Relaxed crystal structures

Cs3CuO2 (P41212), relaxed in r2SCAN+U:
{"group": "P4_12_12", "cell": {"a": 6.554, "c": 15.283}, "sites": [["Cs", "8b", 0.0211, 0.522, 0.1254], ["Cs", "4a", 0.5357, 0.5357, 0], ["Cu", "4a", 1.0036, 1.0036, 0], ["O", "8b", 0.1996, 0.8124, -0.0137]]}

Cs3CuO3 (P21/c), relaxed in r2SCAN+U:
{"group": "P2_1/n", "cell": {"a": 11.623, "b": 9.333, "c": 5.931, "beta": 80.92}, "sites": [["Cs", "4e", 0.3639, 0.3731, 0.9885], ["Cs", "4e", 0.3651, 0.8507, 0.0258], ["Cs", "4e", 0.8708, 0.384, 0.0272], ["Cu", "4e", 0.0885, 0.1046, 0.0349], ["O", "4e", 0.0547, 0.9077, 0.0782], ["O", "4e", 0.2212, 0.0979, 0.1707], ["O", "4e", 0.1052, 0.2984, 0.981]]}

Rb3CuO3 (P21/c), relaxed in r2SCAN+U:
{"group": "P2_1/n", "cell": {"a": 10.94, "b": 9.027, "c": 5.594, "beta": 76.52}, "sites": [["Rb", "4e", 0.3605, 0.3721, 0.9945], ["Rb", "4e", 0.3702, 0.8407, 0.0134], ["Rb", "4e", 0.8602, 0.3862, 0.0555], ["Cu", "4e", 0.0926, 0.1071, 0.0343], ["O", "4e", 0.0587, 0.9028, 0.0726], ["O", "4e", 0.2357, 0.0979, 0.155], ["O", "4e", 0.1054, 0.3088, 0.9948]]}

Cs3CuO3 (P-1), relaxed in r2SCAN+U:
{"group": "P-1", "cell": {"a": 7.265, "b": 7.449, "c": 7.548, "alpha": 105.26, "beta": 81.56, "gamma": 126.05}, "sites": [["Cs", "2i", 0.689, 0.2822, 0.9295], ["Cs", "2i", 0.7547, 0.2221, 0.4], ["Cs", "2i", 0.7155, 0.6893, 0.3601], ["Cu", "2i", 0.159, 0.1518, 0.1495], ["O", "2i", 0.9241, 0.1132, 0.0312], ["O", "2i", 0.2152, 0.4123, 0.3137], ["O", "2i", 0.3776, 0.1594, 0.2562]]}

Tl3CuO2 (P41212), relaxed in r2SCAN+U:
{"group": "P4_12_12", "cell": {"a": 6.513, "c": 13.137}, "sites": [["Tl", "8b", 0.0519, 0.6084, 0.1574], ["Tl", "4a", 0.6146, 0.6146, 0], ["Cu", "4a", 0.0293, 0.0293, 0], ["O", "8b", 0.1148, 0.9637, 0.1282]]}

Cs3CuO3 (P21/c), relaxed in r2SCAN+U:
{"group": "P2_1/a", "cell": {"a": 7.414, "b": 12.836, "c": 6.785, "beta": 97.62}, "sites": [["Cs", "4e", 0.3273, 0.7848, 0.9762], ["Cs", "4e", 0.498, 0.7119, 0.5018], ["Cs", "4e", 0.6382, 0.9794, 0.3128], ["Cu", "4e", 0.1479, 1.005, 0.1617], ["O", "4e", 0.0108, 0.0921, -0.0256], ["O", "4e", 0.2962, 0.1108, 0.278], ["O", "4e", 0.2634, 0.9025, 0.325]]}

Cs3CuO3 (P-1), relaxed in r2SCAN:
{"group": "P-1", "cell": {"a": 7.259, "b": 7.449, "c": 7.549, "alpha": 105.32, "beta": 81.81, "gamma": 125.87}, "sites": [["Cs", "2i", 0.689, 0.2814, 0.9295], ["Cs", "2i", 0.7544, 0.2222, 0.4007], ["Cs", "2i", 0.7139, 0.6887, 0.3606], ["Cu", "2i", 0.1588, 0.1519, 0.1492], ["O", "2i", 0.9222, 0.1109, 0.032], ["O", "2i", 0.2136, 0.4107, 0.3132], ["O", "2i", 0.3785, 0.1612, 0.2548]]}

Cs3CuO3 (C2/m), relaxed in r2SCAN+U:
{"group": "C2/m", "cell": {"a": 6.892, "b": 12.961, "c": 7.116, "beta": 95.7}, "sites": [["Cs", "4g", 0, 0.1972, 0], ["Cs", "4h", 0, 0.2775, 0.5], ["Cs", "4i", 0.1819, 0, 0.343], ["Cu", "4i", 0.3515, 0, 0.8426], ["O", "4g", 0, 0.4082, 0], ["O", "8j", 0.2221, 0.1058, 0.7047]]}

Cs3CuO3 (Pbca), relaxed in r2SCAN+U:
{"group": "Pbca", "cell": {"a": 13.52, "b": 14.511, "c": 6.452}, "sites": [["Cs", "8c", 0.1889, 0.958, 0.5015], ["Cs", "8c", 0.3112, 0.3128, 0.9903], ["Cs", "8c", 0.0579, 0.3217, 1.1812], ["Cu", "8c", 0.026, 0.0735, 0.1425], ["O", "8c", 0.0876, -0.0161, 0.9743], ["O", "8c", 0.1433, 0.1246, 0.2343], ["O", "8c", 0.9514, 0.1563, 0.2933]]}

Cs3CuO3 (P21/c), relaxed in r2SCAN+U:
{"group": "P2_1/c", "cell": {"a": 7.5, "b": 6.434, "c": 13.555, "beta": 104.35}, "sites": [["Cs", "4e", 0.9161, 0.5014, 0.8049], ["Cs", "4e", 0.3697, 0.4808, 0.7456], ["Cs", "4e", 0.3632, 0.7272, 0.9939], ["Cu", "4e", 0.1449, 0.1466, 0.993], ["O", "4e", 0.0349, 0.0252, 0.0917], ["O", "4e", 0.3162, 0.2962, 0.0876], ["O", "4e", 0.2424, 0.2381, 0.8881]]}
